Relaxed crystal structures

LiSmO2 (Pnma), relaxed in PBE:
{"group": "Pnma", "cell": {"a": 11.571, "b": 3.495, "c": 5.375}, "sites": [["Sm", "4c", 0.1406, 0.25, 1.044], ["O", "4c", 0.7999, 0.25, 0.2046], ["O", "4c", 0.9721, 0.25, 0.7548], ["Li", "4c", 0.9355, 0.25, 0.4056]]}

LiBiO2 (Ibam), relaxed in PBE:
{"group": "Ibam", "cell": {"a": 18.754, "b": 5.363, "c": 4.753}, "sites": [["Li", "8f", 0.2506, 0, 0.25], ["Bi", "8j", 0.093, 0.2613, 0], ["O", "8j", 0.2031, 0.2479, 0], ["O", "8j", 0.0855, 0.658, 0]]}

LiLaO2 (Pnma), relaxed in PBE:
{"group": "Pnma", "cell": {"a": 11.999, "b": 3.649, "c": 5.426}, "sites": [["La", "4c", 0.1405, 0.25, 0.0412], ["O", "4c", 0.8053, 0.25, 0.2145], ["O", "4c", 0.9718, 0.25, 0.7533], ["Li", "4c", 0.9372, 0.25, 0.4094]]}

Li2MoO4 (Fddd), relaxed in PBE:
{"group": "Fddd", "origin": 1, "cell": {"a": 5.132, "b": 10.425, "c": 16.671}, "sites": [["Mo", "8a", 0, 0, 0], ["Li", "16g", 0, 0, 0.6264], ["O", "32h", 0.2045, 0.906, 0.0627]]}

Li2MoO4 (P63), relaxed in PBE:
{"group": "P6_3", "cell": {"a": 5.447, "c": 9.838}, "sites": [["Mo", "2b", "1/3", "2/3", 0.06], ["O", "2b", "1/3", "2/3", 0.2375], ["Li", "2b", "1/3", "2/3", 0.4326], ["Li", "2a", 0, 0, -0.0215], ["O", "6c", 0.3321, 0.3558, 0.0002]]}

Li2MoO4 (R3), relaxed in PBE:
{"group": "R3", "cell": {"a": 5.449, "c": 14.75}, "sites": [["Mo", "3a", 0, 0, 0.04], ["O", "3a", 0, 0, 0.1584], ["Li", "3a", 0, 0, 0.2883], ["Li", "3a", 0, 0, 0.6527], ["O", "9b", 0.3106, 0.3097, 0.0001]]}

Li2WO4 (R3), relaxed in PBE:
{"group": "R3", "cell": {"a": 5.454, "c": 14.837}, "sites": [["W", "3a", 0, 0, 0.04], ["O", "3a", 0, 0, 0.1589], ["Li", "3a", 0, 0, 0.2873], ["Li", "3a", 0, 0, 0.6509], ["O", "9b", 0.3123, 0.3111, -0.0002]]}

Li2WO4 (Fddd), relaxed in PBE:
{"group": "Fddd", "origin": 1, "cell": {"a": 5.15, "b": 10.431, "c": 16.775}, "sites": [["W", "8a", 0, 0, 0], ["Li", "16g", 0, 0, 0.6267], ["O", "32h", 0.2052, 0.9053, 0.0628]]}

Li2CrO4 (R3), relaxed in PBE:
{"group": "R3", "cell": {"a": 5.331, "c": 14.212}, "sites": [["Cr", "3a", 0, 0, 0.0385], ["O", "3a", 0, 0, 0.1527], ["Li", "3a", 0, 0, 0.2884], ["Li", "3a", 0, 0, 0.6655], ["O", "9b", 0.2945, 0.2956, 0.0002]]}

Li2CrO4 (Fddd), relaxed in PBE:
{"group": "Fddd", "origin": 1, "cell": {"a": 4.938, "b": 10.33, "c": 15.787}, "sites": [["Cr", "8a", 0, 0, 0], ["Li", "16g", 0, 0, 0.6263], ["O", "32h", 0.1964, 0.9098, 0.0608]]}

Li2MoO4 (P21), relaxed in PBE:
{"group": "P2_1", "cell": {"a": 8.939, "b": 5.44, "c": 5.877, "beta": 109.46}, "sites": [["Mo", "2a", 0.7974, 0, 0.2114], ["O", "2a", 0.8658, -0.0388, 0.524], ["Li", "2a", 0.9868, 0.5006, 0.1535], ["Li", "2a", 0.5958, 0.5122, 0.0344], ["O", "2a", 0.7832, 0.3199, 0.1362], ["O", "2a", 0.9302, 0.8529, 0.0876], ["O", "2a", 0.6045, 0.858, 0.088]]}
